Relaxed crystal structures

K2AgF6 (I4/mmm), relaxed in r2SCAN+rVV10:
{"group": "I4/mmm", "cell": {"a": 5.615, "c": 8.599}, "sites": [["K", "4d", 0, 0.5, 0.25], ["Ag", "2a", 0, 0, 0], ["F", "8h", 0.2418, 0.2418, 0], ["F", "4e", 0, 0, 0.2418]]}

Na2AgF6 (P21/c), relaxed in r2SCAN+rVV10:
{"group": "P2_1/n", "cell": {"a": 4.91, "b": 4.94, "c": 10.12, "beta": 88.26}, "sites": [["Ag", "2a", 0, 0, 0], ["Na", "4e", 0.001, 0.0037, 0.3332], ["F", "4e", 0.3122, 0.2364, 0.0021], ["F", "4e", 0.144, 0.7666, 0.155], ["F", "4e", 0.163, 0.7953, 0.8565]]}

BaAgF6 (P-1), relaxed in r2SCAN+rVV10:
{"group": "P-1", "cell": {"a": 5.018, "b": 4.92, "c": 4.676, "alpha": 98.32, "beta": 98.51, "gamma": 96.23}, "sites": [["Ag", "1a", 0, 0, 0], ["Ba", "1h", 0.5, 0.5, 0.5], ["F", "2i", 0.351, 0.2366, 0.9334], ["F", "2i", 0.9405, 0.3409, 0.2264], ["F", "2i", 0.2259, 0.9389, 0.3486]]}

BaAgF6 (P-1), relaxed in r2SCAN:
{"group": "P-1", "cell": {"a": 5.075, "b": 4.983, "c": 4.712, "alpha": 98.28, "beta": 98.65, "gamma": 96.55}, "sites": [["Ag", "1a", 0, 0, 0], ["Ba", "1h", 0.5, 0.5, 0.5], ["F", "2i", 0.3438, 0.2426, 0.933], ["F", "2i", 0.9406, 0.3328, 0.2309], ["F", "2i", 0.2305, 0.9387, 0.3415]]}

RaAgF6 (P-1), relaxed in r2SCAN:
{"group": "P-1", "cell": {"a": 5.166, "b": 5.055, "c": 4.809, "alpha": 98.35, "beta": 98.33, "gamma": 96.37}, "sites": [["Ag", "1a", 0, 0, 0], ["Ra", "1h", 0.5, 0.5, 0.5], ["F", "2i", 0.3373, 0.2357, 0.9294], ["F", "2i", 0.9375, 0.3272, 0.2254], ["F", "2i", 0.2231, 0.936, 0.3342]]}

RaAgF6 (P-1), relaxed in r2SCAN+rVV10:
{"group": "P-1", "cell": {"a": 5.112, "b": 4.983, "c": 4.77, "alpha": 98.46, "beta": 98.15, "gamma": 96.04}, "sites": [["Ag", "1a", 0, 0, 0], ["Ra", "1h", 0.5, 0.5, 0.5], ["F", "2i", 0.3449, 0.2285, 0.9291], ["F", "2i", 0.9379, 0.3366, 0.2206], ["F", "2i", 0.2176, 0.936, 0.3414]]}
